Relaxed surfaces of CaPb4In4 (I4/mmm)

Miller indices refer to the conventional cell with roughly a = 10.2 Å, c = 4.8 Å. A slab's termination, or an adsorbate's site, needn't be the most stable one. Unless it was free, the lattice is the bulk crystal's, which may come from another functional.

A (101) slab (3 Ca, 12 In and 12 Pb atoms), relaxed in r2SCAN:
27
Lattice="7.8237 0 0 0.6925 7.793 0 0 0 26.4452" pbc="T T F"
Pb 3.631 0.342 7.645
Pb 0.662 3.586 7.645
In 6.047 5.534 7.735
Ca 0.048 0.044 8.761
In 5.447 2.664 8.854
In 3.135 5.19 8.854
In 2.379 2.177 10.211
Pb 7.812 4.772 10.501
Pb 5.445 7.359 10.501
In 4.636 4.242 11.67
Pb 7.067 1.81 11.769
Pb 2.429 6.879 11.769
In 3.954 1.448 13.223
In 1.792 3.81 13.223
Ca 7.131 6.526 13.223
Pb 6.503 3.448 14.676
Pb 4.01 6.172 14.676
In 1.111 1.016 14.775
Pb 5.758 0.486 15.944
Pb 0.994 5.692 15.944
In 3.367 3.081 16.235
In 2.611 0.068 17.591
In 0.299 2.595 17.591
Ca 5.698 5.214 17.684
In 8.215 7.517 18.71
Pb 5.084 1.672 18.801
Pb 2.115 4.916 18.801

A (001) slab (5 Ca, 20 In and 20 Pb atoms), relaxed in r2SCAN:
45
Lattice="10.5633 0 0 0 10.5633 0 0 0 24.3304" pbc="T T F"
Pb 3.037 3.037 7.446
Pb 7.526 3.037 7.446
Pb 3.037 7.526 7.446
Pb 7.526 7.526 7.446
In 3.717 0 7.464
In 6.846 0 7.464
In 0 3.717 7.464
In 0 6.846 7.464
Ca 0 0 7.722
Ca 5.282 5.282 9.295
In 5.282 1.805 9.75
In 1.805 5.282 9.75
In 8.759 5.282 9.75
In 5.282 8.759 9.75
Pb 1.795 1.795 10.048
Pb 8.769 1.795 10.048
Pb 1.795 8.769 10.048
Pb 8.769 8.769 10.048
Ca 0 0 12.165
In 3.732 0 12.165
In 6.832 0 12.165
Pb 3.562 3.562 12.165
Pb 7.001 3.562 12.165
In 0 3.732 12.165
In 0 6.832 12.165
Pb 3.562 7.001 12.165
Pb 7.001 7.001 12.165
Pb 1.795 1.795 14.283
Pb 8.769 1.795 14.283
Pb 1.795 8.769 14.283
Pb 8.769 8.769 14.283
In 5.282 1.805 14.581
In 1.805 5.282 14.581
In 8.759 5.282 14.581
In 5.282 8.759 14.581
Ca 5.282 5.282 15.036
Ca 0 0 16.608
In 3.717 0 16.866
In 6.846 0 16.866
Pb 3.037 3.037 16.884
Pb 7.526 3.037 16.884
In 0 3.717 16.866
In 0 6.846 16.866
Pb 3.037 7.526 16.884
Pb 7.526 7.526 16.884
